Relaxed surfaces of O5La14Al4Ba2Te2 (I4/mmm)

Miller indices refer to the conventional cell with roughly a = 5.0 Å, c = 58.0 Å. A slab's termination, or an adsorbate's site, needn't be the most stable one. Unless it was free, the lattice is the bulk crystal's, which may come from another functional.

A (001) slab (4 Al, 2 Ba, 14 La, 5 O and 2 Te atoms), relaxed in r2SCAN+rVV10:
27
Lattice="4.9974 0 0 0 4.9974 0 0 0 41.7984" pbc="T T F"
Ba 0 0 8.063
Te 2.499 2.499 8.449
O 0 0 10.744
La 2.499 0 11.002
La 0 2.499 11.002
Al 2.499 2.499 13.323
La 0 0 13.38
O 0 0 15.887
La 2.499 0 15.856
La 0 2.499 15.856
La 0 0 18.385
Al 2.499 2.499 18.376
O 0 0 20.899
La 2.499 0 20.899
La 0 2.499 20.899
La 0 0 23.414
Al 2.499 2.499 23.423
O 0 0 25.911
La 2.499 0 25.943
La 0 2.499 25.943
La 0 0 28.418
Al 2.499 2.499 28.476
La 2.499 0 30.796
La 0 2.499 30.796
O 0 0 31.054
Te 2.499 2.499 33.349
Ba 0 0 33.736

A (001) slab with Al4Ba2La14O5 beyond the crystal's formula (16 Al, 8 Ba, 56 La, 20 O and 6 Te atoms, net moment 0.9 μB), relaxed in r2SCAN+rVV10:
106
Lattice="4.9974 0 0 0 9.9948 0 0 0 70.8062" pbc="T T F"
Ba 0 0.048 8.059
Ba 0 4.955 8.058
Te 2.499 7.499 8.48
O 0 0.01 10.763
O 0 4.993 10.763
La 0 2.501 10.977
La 2.499 5.041 11.005
La 0 7.499 10.986
La 2.499 9.957 11.005
Al 2.499 2.501 13.324
Al 2.499 7.499 13.337
La 0 0.017 13.39
La 0 4.985 13.39
O 0 0.002 15.901
La 2.499 0.009 15.879
La 0 2.501 15.903
O 0 5 15.901
La 2.499 4.993 15.879
La 0 7.498 15.868
Al 2.499 2.501 18.395
La 0 5.006 18.403
Al 2.499 7.498 18.389
La 0 9.99 18.403
O 0 0.002 20.918
La 2.499 0.003 20.918
La 0 2.501 20.916
O 0 4.999 20.918
La 2.499 4.999 20.918
La 0 7.498 20.917
La 0 0 23.433
Al 2.499 2.5 23.441
La 0 5 23.433
Al 2.499 7.498 23.442
O 0 0.001 25.929
O 0 4.999 25.929
La 2.499 0.002 25.956
La 0 2.5 25.957
La 2.499 4.998 25.956
La 0 7.497 25.957
La 0 0.001 28.431
La 0 4.998 28.431
Al 2.499 2.499 28.506
Al 2.499 7.497 28.506
La 0 7.497 30.85
La 2.499 0 30.85
La 0 2.499 30.85
La 2.499 4.998 30.85
O 0 0.001 31.04
O 0 4.998 31.04
Te 2.499 2.499 33.381
Te 2.499 7.497 33.381
Ba 0 0 33.893
Ba 0 4.998 33.893
Ba 2.499 2.498 36.914
Ba 2.499 7.496 36.913
Te 0 -0.001 37.425
Te 0 4.997 37.425
O 2.499 2.498 39.766
O 2.499 7.495 39.766
La 2.499 -0.001 39.956
La 0 2.498 39.956
La 2.499 4.997 39.956
La 0 7.496 39.956
Al 0 -0.001 42.3
Al 0 4.997 42.3
La 2.499 2.498 42.376
La 2.499 7.495 42.375
La 0 2.498 44.85
La 2.499 4.996 44.849
La 0 7.494 44.85
La 2.499 9.993 44.85
O 2.499 2.497 44.878
O 2.499 7.495 44.878
La 2.499 2.496 47.374
Al 0 4.996 47.365
La 2.499 7.496 47.373
Al 0 9.993 47.364
La 0 2.497 49.888
O 2.499 2.497 49.889
La 2.499 4.995 49.89
La 0 7.494 49.888
O 2.499 7.494 49.889
La 2.499 9.993 49.889
La 2.499 2.49 52.403
Al 0 4.995 52.411
La 2.499 7.501 52.403
Al 0 9.993 52.418
La 0 2.503 54.927
O 2.499 2.496 54.905
La 2.499 4.995 54.904
La 0 7.487 54.927
O 2.499 7.494 54.905
La 2.499 9.993 54.938
La 2.499 2.511 57.416
La 2.499 7.479 57.416
Al 0 4.995 57.483
Al 0 9.992 57.469
La 0 2.455 59.801
La 2.499 4.995 59.829
La 0 7.534 59.801
La 2.499 9.992 59.82
O 2.499 2.503 60.043
O 2.499 7.486 60.043
Te 0 9.992 62.326
Ba 2.499 2.541 62.748
Ba 2.499 7.448 62.748

A (001) slab with Al4La14O5 beyond the crystal's formula (8 Al, 2 Ba, 28 La, 10 O and 2 Te atoms, net moment 1.1 μB), relaxed in r2SCAN+rVV10:
50
Lattice="4.9974 0 0 0 4.9974 0 0 0 65.0586" pbc="T T F"
O 0 0 7.968
La 2.499 0 8.02
La 0 2.499 8.02
Al 2.499 2.499 10.372
La 0 0 10.54
O 0 0 13.034
La 2.499 0 13.025
La 0 2.499 13.025
La 0 0 15.531
Al 2.499 2.499 15.508
O 0 0 18.046
La 2.499 0 18.046
La 0 2.499 18.046
La 0 0 20.562
Al 2.499 2.499 20.565
O 0 0 23.057
La 2.499 0 23.083
La 0 2.499 23.083
La 0 0 25.557
Al 2.499 2.499 25.633
La 2.499 0 27.976
La 0 2.499 27.976
O 0 0 28.167
Te 2.499 2.499 30.507
Ba 0 0 31.019
Ba 2.499 2.499 34.039
Te 0 0 34.552
O 2.499 2.499 36.892
La 2.499 0 37.082
La 0 2.499 37.082
Al 0 0 39.425
La 2.499 2.499 39.502
La 2.499 0 41.976
La 0 2.499 41.976
O 2.499 2.499 42.001
Al 0 0 44.493
La 2.499 2.499 44.496
La 2.499 0 47.013
La 0 2.499 47.013
O 2.499 2.499 47.013
La 2.499 2.499 49.527
Al 0 0 49.55
La 2.499 0 52.034
La 0 2.499 52.034
O 2.499 2.499 52.025
La 2.499 2.499 54.519
Al 0 0 54.686
La 2.499 0 57.039
La 0 2.499 57.039
O 2.499 2.499 57.09

A (001) slab with Ba2 beyond the crystal's formula (4 Al, 4 Ba, 14 La, 5 O and 2 Te atoms, net moment 2.5 μB), relaxed in r2SCAN+rVV10:
29
Lattice="4.9974 0 0 0 4.9974 0 0 0 47.8171" pbc="T T F"
Ba 0 0 7.979
Ba 2.499 2.499 10.768
Te 0 0 11.519
O 2.499 2.499 13.774
La 2.499 0 13.954
La 0 2.499 13.954
Al 0 0 16.316
La 2.499 2.499 16.401
La 2.499 0 18.869
La 0 2.499 18.869
O 2.499 2.499 18.899
Al 0 0 21.385
La 2.499 2.499 21.393
La 2.499 0 23.909
La 0 2.499 23.909
O 2.499 2.499 23.909
Al 0 0 26.432
La 2.499 2.499 26.424
La 2.499 0 28.948
La 0 2.499 28.948
O 2.499 2.499 28.918
La 2.499 2.499 31.417
Al 0 0 31.501
La 2.499 0 33.863
La 0 2.499 33.863
O 2.499 2.499 34.043
Te 0 0 36.298
Ba 2.499 2.499 37.049
Ba 0 0 39.838

A (001) slab with Ba4Te2 beyond the crystal's formula (8 Al, 8 Ba, 28 La, 10 O and 6 Te atoms, net moment 2.8 μB), relaxed in r2SCAN+rVV10:
60
Lattice="4.9974 0 0 0 9.9948 0 0 0 48.881" pbc="T T F"
Te 0 0 8.075
Ba 2.499 2.425 8.394
Ba 2.499 7.57 8.394
Ba 0 4.997 11.36
Ba 0 0 11.494
Te 2.499 2.483 11.976
Te 2.499 7.512 11.976
O 0 0 14.331
O 0 4.997 14.297
La 2.499 0 14.517
La 0 2.506 14.502
La 2.499 4.997 14.479
La 0 7.489 14.502
Al 2.499 2.505 16.848
Al 2.499 7.49 16.848
La 0 0 16.932
La 0 4.997 16.925
O 0 0 19.432
La 2.499 0 19.401
La 0 2.5 19.401
O 0 4.997 19.428
La 2.499 4.997 19.401
La 0 7.495 19.401
La 0 0 21.925
Al 2.499 2.499 21.916
La 0 4.997 21.925
Al 2.499 7.496 21.916
O 0 0 24.441
La 2.499 0 24.441
La 0 2.499 24.441
O 0 4.997 24.441
La 2.499 4.997 24.441
La 0 7.496 24.441
La 0 0 26.956
Al 2.499 2.499 26.965
La 0 4.997 26.956
Al 2.499 7.496 26.965
O 0 0 29.449
La 2.499 0 29.48
La 0 2.5 29.48
O 0 4.997 29.453
La 2.499 4.997 29.48
La 0 7.495 29.48
La 0 0 31.949
Al 2.499 2.505 32.033
La 0 4.997 31.956
Al 2.499 7.49 32.033
La 2.499 0 34.364
La 0 2.506 34.379
La 2.499 4.997 34.402
La 0 7.489 34.379
O 0 0 34.55
O 0 4.997 34.584
Te 2.499 2.483 36.905
Te 2.499 7.512 36.905
Ba 0 0 37.387
Ba 0 4.997 37.521
Ba 2.499 2.425 40.487
Ba 2.499 7.57 40.487
Te 0 0 40.806

A (001) slab with Ba2 beyond the crystal's formula (8 Al, 6 Ba, 28 La, 10 O and 4 Te atoms, net moment 3.3 μB), relaxed in r2SCAN+rVV10:
56
Lattice="4.9974 0 0 0 9.9948 0 0 0 47.8171" pbc="T T F"
Ba 0 0 7.994
Ba 2.499 2.506 10.846
Ba 2.499 7.489 10.846
Te 0 0 11.523
Te 0 4.997 11.52
O 2.499 2.494 13.761
O 2.499 7.501 13.761
La 2.499 0 13.99
La 0 2.488 13.965
La 2.499 4.997 13.952
La 0 7.507 13.965
Al 0 0 16.336
Al 0 4.997 16.318
La 2.499 2.507 16.398
La 2.499 7.488 16.398
La 2.499 0 18.867
La 0 2.5 18.869
O 2.499 2.499 18.899
La 2.499 4.997 18.869
La 0 7.495 18.869
O 2.499 7.496 18.899
Al 0 0 21.386
La 2.499 2.499 21.393
Al 0 4.997 21.386
La 2.499 7.496 21.393
La 2.499 0 23.908
La 0 2.499 23.909
O 2.499 2.499 23.909
La 2.499 4.997 23.909
La 0 7.496 23.909
O 2.499 7.496 23.909
Al 0 0 26.431
La 2.499 2.499 26.424
Al 0 4.997 26.431
La 2.499 7.496 26.424
La 2.499 0 28.948
La 0 2.498 28.948
O 2.499 2.499 28.918
La 2.499 4.997 28.95
La 0 7.497 28.948
O 2.499 7.496 28.918
La 2.499 2.49 31.419
La 2.499 7.504 31.419
Al 0 0 31.499
Al 0 4.997 31.481
La 2.499 4.997 33.827
La 2.499 0 33.865
La 0 2.509 33.852
La 0 7.486 33.852
O 2.499 2.504 34.056
O 2.499 7.491 34.056
Te 0 0 36.298
Te 0 4.997 36.294
Ba 2.499 2.491 36.971
Ba 2.499 7.504 36.971
Ba 0 4.997 39.823

A (001) slab with Ba2Te2 beyond the crystal's formula (4 Al, 4 Ba, 14 La, 5 O and 4 Te atoms), relaxed in r2SCAN+rVV10:
31
Lattice="4.9974 0 0 0 4.9974 0 0 0 48.881" pbc="T T F"
Te 0 0 8.07
Ba 2.499 2.499 8.29
Ba 0 0 11.493
Te 2.499 2.499 11.907
O 0 0 14.31
La 2.499 0 14.509
La 0 2.499 14.509
Al 2.499 2.499 16.842
La 0 0 16.92
O 0 0 19.427
La 2.499 0 19.397
La 0 2.499 19.397
La 0 0 21.924
Al 2.499 2.499 21.914
O 0 0 24.441
La 2.499 0 24.441
La 0 2.499 24.441
La 0 0 26.957
Al 2.499 2.499 26.967
O 0 0 29.454
La 2.499 0 29.484
La 0 2.499 29.484
La 0 0 31.961
Al 2.499 2.499 32.04
La 2.499 0 34.372
La 0 2.499 34.372
O 0 0 34.572
Te 2.499 2.499 36.974
Ba 0 0 37.388
Ba 2.499 2.499 40.591
Te 0 0 40.811
